Relaxed crystal structures

SrMg5P4 (P-3m1), relaxed in HSE06:
{"group": "P-3m1", "cell": {"a": 4.22, "c": 13.757}, "sites": [["Sr", "1a", 0, 0, 0], ["Mg", "1b", 0, 0, 0.5], ["Mg", "2d", "1/3", "2/3", 0.1975], ["Mg", "2d", "1/3", "2/3", 0.6655], ["P", "2d", "1/3", "2/3", 0.3901], ["P", "2d", "1/3", "2/3", 0.8587]]}

SrCaMg4N4 (P-3m1), relaxed in HSE06:
{"group": "P-3m1", "cell": {"a": 3.567, "c": 12.378}, "sites": [["Sr", "1a", 0, 0, 0], ["Ca", "1b", 0, 0, 0.5], ["Mg", "2d", "1/3", "2/3", 0.3248], ["Mg", "2d", "1/3", "2/3", 0.8104], ["N", "2d", "1/3", "2/3", 0.1439], ["N", "2d", "1/3", "2/3", 0.6297]]}

BaSrBe4N4 (P4/nbm), relaxed in HSE06:
{"group": "P4/nbm", "origin": 1, "cell": {"a": 5.608, "c": 7.967}, "sites": [["Sr", "2a", 0, 0, 0], ["Ba", "2b", 0, 0, 0.5], ["Be", "8m", 0.1277, 0.6277, 0.2346], ["N", "8m", 0.3329, 0.8329, 0.2352]]}

SrMgBe4N4 (P4cc), relaxed in HSE06:
{"group": "P4cc", "cell": {"a": 5.545, "c": 7.797}, "sites": [["Sr", "2a", 0, 0, 0.25], ["Mg", "2b", 0.5, 0.5, 0.0779], ["Be", "8d", 0.1203, 0.6302, 1.003], ["N", "8d", 0.3327, 0.8285, 0.0119]]}

SrMgBe4N4 (P4/mcc), relaxed in HSE06:
{"group": "P4/mcc", "cell": {"a": 5.57, "c": 7.961}, "sites": [["Sr", "2a", 0, 0, 0.25], ["Mg", "2d", 0.5, 0.5, 0], ["Be", "8m", 0.117, 0.6327, 0], ["N", "8m", 0.3319, 0.8289, 0]]}

SrMg5N4 (P-3m1), relaxed in HSE06:
{"group": "P-3m1", "cell": {"a": 3.511, "c": 11.946}, "sites": [["Sr", "1a", 0, 0, 0], ["Mg", "1b", 0, 0, 0.5], ["Mg", "2d", "1/3", "2/3", 0.3413], ["Mg", "2d", "1/3", "2/3", 0.8025], ["N", "2d", "1/3", "2/3", 0.1502], ["N", "2d", "1/3", "2/3", 0.614]]}

SrYbBe4N4 (I422), relaxed in HSE06:
{"group": "I422", "cell": {"a": 5.561, "c": 7.262}, "sites": [["Sr", "2a", 0, 0, 0], ["Yb", "2b", 0, 0, 0.5], ["Be", "8j", 0.1267, 0.6267, 0.25], ["N", "8j", 0.3314, 0.8314, 0.25]]}

SrCaMg4N4 (C2/m), relaxed in HSE06:
{"group": "I2/m", "cell": {"a": 6.182, "b": 3.569, "c": 12.394, "beta": 90}, "sites": [["Sr", "2a", 0, 0, 0], ["Ca", "2c", 0.5, 0.5, 0], ["Mg", "4i", 0.3326, 0, 0.3176], ["Mg", "4i", 0.334, 0, 0.8174], ["N", "4i", 0.336, 0, 0.1364], ["N", "4i", 0.3305, 0, 0.6376]]}

SrMgBeN2 (P-1), relaxed in HSE06:
{"group": "P-1", "cell": {"a": 6.012, "b": 3.708, "c": 5.958, "alpha": 96.21, "beta": 92.61, "gamma": 82.11}, "sites": [["Sr", "1a", 0, 0, 0], ["Sr", "1e", 0.5, 0.5, 0], ["Mg", "2i", 0.8275, 0.4141, 0.5912], ["Be", "2i", 0.3704, 0.1174, 0.6037], ["N", "2i", 0.643, -0.0055, 0.6851], ["N", "2i", 0.1629, 0.3941, 0.7282]]}

SrCaMg4N4 (P-3m1), relaxed in HSE06:
{"group": "P-3m1", "cell": {"a": 3.567, "c": 24.753}, "sites": [["Sr", "2c", 0, 0, 0.1286], ["Ca", "2c", 0, 0, 0.3786], ["Mg", "2d", "1/3", "2/3", 0.291], ["Mg", "2d", "1/3", "2/3", 0.5339], ["Mg", "2d", "1/3", "2/3", 0.7766], ["Mg", "2d", "1/3", "2/3", 0.0338], ["N", "2d", "1/3", "2/3", 0.2005], ["N", "2d", "1/3", "2/3", 0.4435], ["N", "2d", "1/3", "2/3", 0.6863], ["N", "2d", "1/3", "2/3", 0.9433]]}

SrCaMg4N4 (P21/m), relaxed in HSE06:
{"group": "P2_1/m", "cell": {"a": 8.645, "b": 3.477, "c": 9.033, "beta": 92.76}, "sites": [["Sr", "2e", 0.2553, 0.25, 0.3382], ["Ca", "2e", 0.7769, 0.25, 0.1633], ["Mg", "2e", 0.0459, 0.25, 0.6135], ["Mg", "2e", 0.5475, 0.25, 0.8898], ["Mg", "2e", 0.1038, 0.25, 0.0591], ["Mg", "2e", 0.5955, 0.25, 0.425], ["N", "2e", 0.5188, 0.25, 0.6542], ["N", "2e", 0.9924, 0.25, 0.8417], ["N", "2e", 0.3373, 0.25, 0.0131], ["N", "2e", 0.8409, 0.25, 0.453]]}
